Relaxed surfaces of ZnCoS2 (I-42d)

Miller indices refer to the conventional cell with roughly a = 5.3 Å, c = 10.6 Å. A slab's termination, or an adsorbate's site, needn't be the most stable one. Unless it was free, the lattice is the bulk crystal's, which may come from another functional.

A (001) slab (6 Co, 12 S and 6 Zn atoms), relaxed in r2SCAN with the first 10 atoms held:
24
Lattice="5.3303 0 0 0 5.3303 0 0 0 29.928" pbc="T T F"
Co 0 0 12.313
Zn 2.665 2.665 12.313
S 1.284 1.333 13.638
S 4.046 3.998 13.638
Zn 2.665 0 14.964
Co 0 2.665 14.964
S 3.998 1.381 16.29
S 1.333 3.949 16.29
Zn 0 0 17.615
Co 2.665 2.665 17.615
Zn 0 0 8.066
S 1.511 1.476 8.27
S 3.819 3.854 8.27
Co 2.665 0 9.631
Zn 0 2.665 9.643
S 4.003 1.276 10.986
S 1.327 4.054 10.986
S 1.333 1.321 18.969
S 3.997 4.009 18.969
Co 2.665 0 20.26
Zn 0 2.665 20.531
Co 0 0 20.68
S 3.875 1.3 21.652
S 1.456 4.031 21.652

A (110) slab (6 Co, 12 S and 6 Zn atoms), relaxed in r2SCAN:
24
Lattice="6.5057 0 0 -2.1384 6.1442 0 0 0 23.5114" pbc="T T F"
S 2.192 5.404 6.883
S -0.033 2.29 6.96
Co 6.344 0.108 7.369
Zn 1.94 3.251 7.465
Zn 1.186 6.098 8.833
Co -1.001 3.017 8.872
S -1.021 5.304 8.936
S 3.347 2.29 8.981
S 0.081 2.304 10.755
Co 2.24 3.04 10.838
S 2.216 5.322 10.823
Zn -2.091 6.111 10.849
S 3.285 2.25 12.691
Zn -1.021 3.039 12.665
Co 1.17 6.112 12.676
S -0.988 5.376 12.759
S 2.277 5.362 14.533
S 0.048 2.232 14.578
Co -2.07 6.089 14.642
Zn 2.255 3.026 14.681
Zn 3.009 0.179 16.049
Co 5.274 3.18 16.145
S 3.261 2.331 16.631
S -1.102 5.362 16.554

A (001) slab (6 Co, 12 S and 6 Zn atoms), relaxed in r2SCAN with the first 8 atoms held:
24
Lattice="5.3303 0 0 0 5.3303 0 0 0 28.6024" pbc="T T F"
S 1.284 1.333 12.313
S 4.046 3.998 12.313
Zn 2.665 0 13.638
Co 0 2.665 13.638
S 3.998 1.381 14.964
S 1.333 3.949 14.964
Zn 0 0 16.29
Co 2.665 2.665 16.29
S 1.932 1.88 7.1
S 3.398 3.451 7.1
Co 2.665 0 8.291
Zn 0 2.665 8.34
S 4.053 1.214 9.661
S 1.277 4.117 9.661
Zn 2.665 2.665 10.931
Co 0 0 11.042
S 1.371 1.328 17.618
S 3.96 4.002 17.618
Co 2.665 0 18.94
Zn 0 2.665 18.959
S 3.836 1.414 20.299
S 1.494 3.916 20.299
Co 0 0 20.875
Zn 2.665 2.665 21.899

A (102) slab (12 Co, 24 S and 12 Zn atoms), relaxed in r2SCAN:
48
Lattice="5.3303 0 0 0 15.0374 0 0 0 23.4866" pbc="T T F"
S 3.995 1.911 6.865
S 4.041 5.639 6.919
S 3.92 13.152 6.917
S 3.958 9.348 6.971
Co 5.142 3.764 7.344
Co 5.125 7.509 7.382
Zn 5.013 11.273 7.485
Zn 5.022 15.035 7.461
Zn 2.753 1.888 8.806
Zn 2.766 5.635 8.834
S 1.397 7.535 8.939
Co 2.749 9.372 8.882
S 1.444 11.252 8.935
Co 2.725 13.141 8.862
S 1.36 3.762 8.962
S 1.409 15.002 8.961
S 4.059 13.171 10.741
S 4.097 1.859 10.759
Co 0.054 3.739 10.833
S 4.045 5.584 10.815
S 4.004 9.375 10.798
Zn 0.069 11.252 10.844
Co 0.064 15.022 10.812
Zn 0.063 7.489 10.858
Zn 2.728 1.859 12.633
Zn 2.734 13.134 12.647
S 1.38 3.764 12.676
Co 2.72 5.608 12.659
S 1.432 7.489 12.733
Co 2.729 9.363 12.678
S 1.394 11.215 12.75
S 1.339 15.01 12.693
S 4.025 5.586 14.529
S 4.075 9.383 14.53
S 4.062 1.812 14.552
Co 0.06 11.245 14.628
S 4.109 13.133 14.556
Co 0.083 15.013 14.609
Zn 0.1 3.712 14.657
Zn 0.088 7.46 14.685
Zn 2.357 9.351 16.029
Zn 2.348 13.112 16.005
Co 2.461 1.838 16.11
Co 2.477 5.583 16.147
S 1.292 0 16.52
S 1.376 3.709 16.572
S 1.33 7.437 16.626
S 1.254 11.234 16.573

A (100) slab (8 Co, 16 S and 8 Zn atoms), relaxed in r2SCAN:
32
Lattice="5.3303 0 0 0 10.6054 0 0 0 24.6807" pbc="T T F"
Zn 2.726 2.553 8.084
S 1.331 6.56 8.241
S 4.219 4.067 8.254
S 1.173 1.126 8.396
S 3.952 9.402 8.378
Co 2.537 8.038 9.322
Zn 5.271 7.895 9.499
Zn 2.673 5.229 9.562
Co 2.692 0.054 9.75
Co 0.042 2.655 9.657
S 4.011 1.393 11.003
S 1.318 3.979 11.012
S 3.953 6.649 11.037
S 1.419 9.23 11.029
Zn 5.287 0.008 12.333
Co 0.004 5.317 12.281
Zn 2.621 2.644 12.376
Co 2.669 7.94 12.428
S 1.346 1.258 13.707
S 4.084 4.027 13.68
S 1.288 6.608 13.672
S 3.983 9.278 13.697
Co 0.026 2.598 14.96
Zn 0.007 8.029 15.147
Co 2.707 10.602 15.053
Zn 2.606 5.362 15.209
Co 5.203 5.22 15.386
S 3.838 1.525 16.314
S 1.287 3.855 16.33
S 3.996 6.697 16.467
S 1.554 9.189 16.455
Zn 0.061 0.099 16.626
